Relaxed structures: Nb15In

Shear strain was applied to Nb15In between [001] and [110]. The strain is the decrease of the right angle between them, in hundredths of a radian. Only the atoms relaxed in the strained cells.

Nb15In (Pm-3m), relaxed in PBEsol (Quantum ESPRESSO):
{"group": "Pm-3m", "cell": {"a": 6.565}, "sites": [["In", "1b", 0.5, 0.5, 0.5], ["Nb", "1a", 0, 0, 0], ["Nb", "3c", 0, 0.5, 0.5], ["Nb", "3d", 0, 0, 0.5], ["Nb", "8g", 0.2439, 0.2439, 0.2439]]}

Nb15In (Pm-3m), +1.5% shear strain between [001] and [110], relaxed in r2SCAN (VASP):
{"group": "C2/m", "cell": {"a": 9.373, "b": 9.373, "c": 6.628, "beta": 90.86}, "sites": [["In", "2d", 0, 0.5, 0.5], ["Nb", "2a", 0, 0, 0], ["Nb", "2b", 0, 0.5, 0], ["Nb", "2c", 0, 0, 0.5], ["Nb", "4e", 0.25, 0.25, 0], ["Nb", "4f", 0.25, 0.25, 0.5], ["Nb", "4i", 0.2427, 0, 0.2424], ["Nb", "4i", 0.2442, 0, 0.7555], ["Nb", "8j", 0.0003, 0.2435, 0.7565]]}

Nb15In (Pm-3m), +1.5% shear strain between [001] and [110], relaxed in PBEsol (Quantum ESPRESSO):
{"group": "C2/m", "cell": {"a": 9.285, "b": 9.285, "c": 6.566, "beta": 90.86}, "sites": [["In", "2d", 0, 0.5, 0.5], ["Nb", "2a", 0, 0, 0], ["Nb", "2b", 0, 0.5, 0], ["Nb", "2c", 0, 0, 0.5], ["Nb", "4e", 0.25, 0.25, 0], ["Nb", "4f", 0.25, 0.25, 0.5], ["Nb", "4i", 0.243, 0, 0.2425], ["Nb", "4i", 0.2447, 0, 0.7548], ["Nb", "8j", 0.0005, 0.2439, 0.7561]]}

Nb15In (Pm-3m), +3% shear strain between [001] and [110], relaxed in r2SCAN (VASP):
{"group": "C2/m", "cell": {"a": 9.374, "b": 9.373, "c": 6.629, "beta": 91.72}, "sites": [["In", "2d", 0, 0.5, 0.5], ["Nb", "2a", 0, 0, 0], ["Nb", "2b", 0, 0.5, 0], ["Nb", "2c", 0, 0, 0.5], ["Nb", "4e", 0.25, 0.25, 0], ["Nb", "4f", 0.25, 0.25, 0.5], ["Nb", "4i", 0.2418, 0, 0.241], ["Nb", "4i", 0.2451, 0, 0.7542], ["Nb", "8j", 0.0007, 0.2436, 0.7564]]}

Nb15In (Pm-3m), +3% shear strain between [001] and [110], relaxed in PBEsol (Quantum ESPRESSO):
{"group": "C2/m", "cell": {"a": 9.286, "b": 9.285, "c": 6.566, "beta": 91.72}, "sites": [["In", "2d", 0, 0.5, 0.5], ["Nb", "2a", 0, 0, 0], ["Nb", "2b", 0, 0.5, 0], ["Nb", "2c", 0, 0, 0.5], ["Nb", "4e", 0.25, 0.25, 0], ["Nb", "4f", 0.25, 0.25, 0.5], ["Nb", "4i", 0.242, 0, 0.2412], ["Nb", "4i", 0.2456, 0, 0.7536], ["Nb", "8j", 0.0009, 0.244, 0.756]]}

Nb15In (Pm-3m), +4.5% shear strain between [001] and [110], relaxed in r2SCAN (VASP):
{"group": "C2/m", "cell": {"a": 9.376, "b": 9.373, "c": 6.629, "beta": 92.58}, "sites": [["In", "2d", 0, 0.5, 0.5], ["Nb", "2a", 0, 0, 0], ["Nb", "2b", 0, 0.5, 0], ["Nb", "2c", 0, 0, 0.5], ["Nb", "4e", 0.25, 0.25, 0], ["Nb", "4f", 0.25, 0.25, 0.5], ["Nb", "4i", 0.2409, 0, 0.2397], ["Nb", "4i", 0.246, 0, 0.7528], ["Nb", "8j", 0.0011, 0.2438, 0.7562]]}

Nb15In (Pm-3m), +4.5% shear strain between [001] and [110], relaxed in PBEsol (Quantum ESPRESSO):
{"group": "C2/m", "cell": {"a": 9.287, "b": 9.285, "c": 6.567, "beta": 92.58}, "sites": [["In", "2d", 0, 0.5, 0.5], ["Nb", "2a", 0, 0, 0], ["Nb", "2b", 0, 0.5, 0], ["Nb", "2c", 0, 0, 0.5], ["Nb", "4e", 0.25, 0.25, 0], ["Nb", "4f", 0.25, 0.25, 0.5], ["Nb", "4i", 0.2412, 0, 0.2399], ["Nb", "4i", 0.2464, 0, 0.7524], ["Nb", "8j", 0.0013, 0.2441, 0.7558]]}
